Ba6GeO8 (Fm-3m)

Ba6GeO8 was modelled from Sr6GeO8 (Fm-3m; itself a constructed crystal) by replacing Sr by Ba.

r2SCAN: meta-GGA DFT (VASP), gave the structure
HSE06: hybrid DFT (VASP), relaxed for itself
PBEsol: plane-wave DFT (Quantum ESPRESSO), relaxed for itself

Computing times, on virtual CPUs of a shared Intel Xeon server
Method | k-points | One run
r2SCAN (VASP) | 5×5×5 | not given
PBEsol (Quantum ESPRESSO) | 5×5×5 | 3.6 min on 2 CPUs
r2SCAN+rVV10 (VASP) | 5×5×5 | not given
HLE17 (VASP) | 5×5×5 | not given
DD-r2SCANH (VASP) | 3×3×3 | not given
HSE06 (VASP) | 3×3×3 | not given
One run is the wall time to compute the 15-atom cell from scratch, at fixed geometry with those k-points, plus any analysis of its bands, orbitals and charges, which differs between methods. One run of DD-r2SCANH (VASP) leaves out the run for its permittivity. Semilocal runs correct the energies, forces and stresses of HSE06 (VASP) for a coarse k-mesh, and a single run's time leaves them out.

The HSE06 k-mesh is coarse, which can put its gap about 0.05 eV off.

Property | r2SCAN | HSE06 | PBEsol
Band gap (eV) | 1.07 | 2.16 | 0.83
Formation energy (eV/atom) | −2.559 | −2.389 | −2.372
Volume per atom (Å³) | 20.17 | 19.99 | 19.97
Bulk modulus (GPa) | n/a | n/a | 83
Harmonic-mean electron mass (m_e) | 0.410 | n/a | 0.387
Harmonic-mean hole mass (m_e) | 1.15 | n/a | 1.08

In r2SCAN the valence edge is mainly O p; the conduction edge is mainly Ge s and Ba d. The hybrid DD-r2SCANH in the program VASP disagrees on the band gap, giving 2.86 eV. The force field rigid-ion Morse disagrees on the bulk modulus, giving 62 GPa.

At 0 K, r2SCAN finds a vibration that is very soft or unstable.

The crystal is cubic (Fm-3m). Its primitive cell in fractional coordinates:
a, b, c = 7.535, 7.535, 7.535 Å; α, β, γ = 60°, 60°, 60°
O 0.25 0.25 0.25
O 0.75 0.75 0.75
O 0.8105 0.1895 0.1895
O 0.1895 0.8105 0.8105
O 0.1895 0.8105 0.1895
O 0.8105 0.1895 0.8105
O 0.1895 0.1895 0.8105
O 0.8105 0.8105 0.1895
Ge 0 0 0
Ba 0.5 0 0
Ba 0.5 0 0.5
Ba 0 0.5 0.5
Ba 0 0.5 0
Ba 0.5 0.5 0
Ba 0 0 0.5

Ba has 6 O at 2.66 to 2.74 Å; Ge has 6 O at 2.02 Å.